Relaxed structures from a DFT study of MoCp adsorbed on Si-terminated Mo5Si3(110)

They can include metastable forms and reference structures, such as a clean host or a free molecule. Learned potentials proposed many of the starting structures, and made any amorphous part.

A slab (C5H5Mo31Si24), relaxed in rev-vdW-DF2 with the first 21 atoms held:
65
Lattice="10.0396 0 0 -0.743 10.012 0 0 0 22.5" pbc="T T F"
Si 9.141 0.834 6
Si 7.344 2.503 6
Si 5.547 4.172 6
Si 3.75 5.84 6
Si 1.953 7.509 6
Si 0.156 9.178 6
Mo 6.842 0.161 7.01
Mo 1.4 1.508 7.01
Mo 3.248 3.498 7.01
Mo 7.846 4.845 7.01
Mo -0.346 6.835 7.01
Mo 4.251 8.183 7.01
Si 4.121 0.834 7.129
Si 0.527 4.172 7.129
Si 6.973 7.509 7.129
Mo 8.93 2.409 8.058
Mo 5.758 2.597 8.058
Mo 5.335 5.746 8.058
Mo 2.164 5.935 8.058
Mo 1.741 9.083 8.058
Mo 8.61 9.272 8.058
Mo 5.01 0.013 9.436
Si 0.767 0.837 9.37
Si 7.458 0.849 9.383
Mo 3.237 1.659 9.436
Mo 1.404 3.355 9.432
Si 3.889 4.163 9.383
Si 7.208 4.159 9.382
Mo -0.359 4.986 9.431
Mo 7.85 6.686 9.431
Si 0.268 7.496 9.371
Si 3.629 7.502 9.37
Mo 6.093 8.323 9.432
Mo 8.953 2.419 10.747
Mo 5.344 5.77 10.747
Mo 2.153 5.91 10.721
Mo 1.729 9.069 10.715
Mo 8.587 9.259 10.721
Mo 5.748 2.586 10.772
Mo 6.849 0.123 11.738
Mo 1.389 1.534 11.718
Mo 3.21 3.501 11.738
Mo 7.862 4.863 11.722
Mo -0.337 6.846 11.739
Mo 4.279 8.172 11.717
Si 4.063 0.77 11.788
Si 0.524 4.183 11.858
Si 6.985 7.507 11.858
Si 9.143 0.812 12.782
Si 7.412 2.552 12.84
Si 5.59 4.243 12.84
Si 3.727 5.84 12.782
Si 1.959 7.514 12.759
Si 0.161 9.184 12.76
Mo 5.155 1.947 13.587
H 2.605 9.909 14.886
C 4.037 0.688 15.177
H 2.709 2.497 15.298
H 5.262 9.623 15.324
C 5.44 0.535 15.411
C 3.699 2.059 15.398
C 5.966 1.81 15.774
C 4.891 2.752 15.765
H 6.999 2.024 16.032
H 4.963 3.807 16.014

A slab (C5H5Mo31Si24), relaxed in rev-vdW-DF2 with the first 21 atoms held:
65
Lattice="10.0396 0 0 -0.743 10.012 0 0 0 22.5" pbc="T T F"
Si 9.141 0.834 6
Si 7.344 2.503 6
Si 5.547 4.172 6
Si 3.75 5.84 6
Si 1.953 7.509 6
Si 0.156 9.178 6
Mo 6.842 0.161 7.01
Mo 1.4 1.508 7.01
Mo 3.248 3.498 7.01
Mo 7.846 4.845 7.01
Mo -0.346 6.835 7.01
Mo 4.251 8.183 7.01
Si 4.121 0.834 7.129
Si 0.527 4.172 7.129
Si 6.973 7.509 7.129
Mo 8.93 2.409 8.058
Mo 5.758 2.597 8.058
Mo 5.335 5.746 8.058
Mo 2.164 5.935 8.058
Mo 1.741 9.083 8.058
Mo 8.61 9.272 8.058
Mo 5.009 0.013 9.436
Si 0.767 0.837 9.37
Si 7.458 0.849 9.384
Mo 3.237 1.659 9.436
Mo 1.404 3.355 9.432
Si 3.889 4.163 9.384
Si 7.208 4.158 9.382
Mo -0.359 4.986 9.43
Mo 7.85 6.686 9.431
Si 0.267 7.497 9.371
Si 3.629 7.502 9.37
Mo 6.093 8.323 9.432
Mo 8.953 2.419 10.747
Mo 5.344 5.77 10.748
Mo 2.153 5.911 10.721
Mo 1.729 9.069 10.715
Mo 8.587 9.259 10.722
Mo 5.748 2.586 10.772
Mo 6.848 0.123 11.738
Mo 1.388 1.534 11.717
Mo 3.21 3.501 11.739
Mo 7.862 4.863 11.723
Mo -0.336 6.846 11.74
Mo 4.279 8.172 11.717
Si 4.063 0.771 11.788
Si 0.524 4.183 11.857
Si 6.985 7.507 11.858
Si 9.143 0.812 12.782
Si 7.411 2.551 12.84
Si 5.59 4.242 12.84
Si 3.727 5.84 12.782
Si 1.959 7.514 12.76
Si 0.161 9.184 12.76
Mo 5.155 1.947 13.588
H 2.615 9.903 14.89
C 4.043 0.686 15.179
H 2.705 2.488 15.296
H 5.273 9.632 15.329
C 5.446 0.541 15.414
C 3.697 2.055 15.397
C 5.965 1.82 15.776
C 4.885 2.756 15.763
H 6.997 2.041 16.033
H 4.951 3.812 16.008

A slab (C5H5Mo31Si24), relaxed in rev-vdW-DF2 with the first 21 atoms held:
65
Lattice="10.0396 0 0 -0.743 10.012 0 0 0 22.5" pbc="T T F"
Si 9.141 0.834 6
Si 7.344 2.503 6
Si 5.547 4.172 6
Si 3.75 5.84 6
Si 1.953 7.509 6
Si 0.156 9.178 6
Mo 6.842 0.161 7.01
Mo 1.4 1.508 7.01
Mo 3.248 3.498 7.01
Mo 7.846 4.845 7.01
Mo -0.346 6.835 7.01
Mo 4.251 8.183 7.01
Si 4.121 0.834 7.129
Si 0.527 4.172 7.129
Si 6.973 7.509 7.129
Mo 8.93 2.409 8.058
Mo 5.758 2.597 8.058
Mo 5.335 5.746 8.058
Mo 2.164 5.935 8.058
Mo 1.741 9.083 8.058
Mo 8.61 9.272 8.058
Mo 4.998 0.017 9.432
Si 0.762 0.821 9.382
Si 7.483 0.825 9.383
Mo 3.235 1.648 9.43
Mo 1.404 3.348 9.431
Si 3.862 4.159 9.371
Si 7.223 4.164 9.37
Mo -0.353 4.986 9.432
Mo 7.86 6.688 9.435
Si 0.269 7.524 9.383
Si 3.618 7.511 9.37
Mo 6.088 8.334 9.435
Mo 8.938 2.432 10.748
Mo 5.747 2.573 10.721
Mo 5.322 5.731 10.715
Mo 2.141 5.922 10.721
Mo 1.764 9.094 10.748
Mo 8.599 9.261 10.772
Mo 6.803 0.164 11.738
Mo 1.416 1.526 11.722
Mo 3.257 3.508 11.739
Mo 7.873 4.835 11.717
Mo -0.34 6.798 11.738
Mo 4.239 8.209 11.718
Si 6.914 7.445 11.787
Si 4.118 0.846 11.858
Si 0.539 4.169 11.858
Si 9.184 0.905 12.841
Si 7.321 2.503 12.781
Si 5.552 4.176 12.759
Si 3.755 5.846 12.76
Si 1.954 7.487 12.782
Si 0.222 9.226 12.841
Mo 8.004 8.621 13.587
H 6.182 6.582 14.881
C 6.876 7.368 15.173
H 8.836 6.279 15.323
H 5.558 9.185 15.294
C 8.277 7.206 15.409
C 6.545 8.741 15.394
C 8.81 8.478 15.775
C 7.741 9.427 15.764
H 8.562 0.469 16.014
H -0.195 8.686 16.034
